Relaxed crystal structures

MnCo2Ga2 (P-3m1), relaxed in PBE:
{"group": "P-3m1", "cell": {"a": 4.019, "c": 4.857}, "sites": [["Mn", "1a", 0, 0, 0], ["Co", "2d", "1/3", "2/3", 0.1427], ["Ga", "2d", "1/3", "2/3", 0.6475]]}
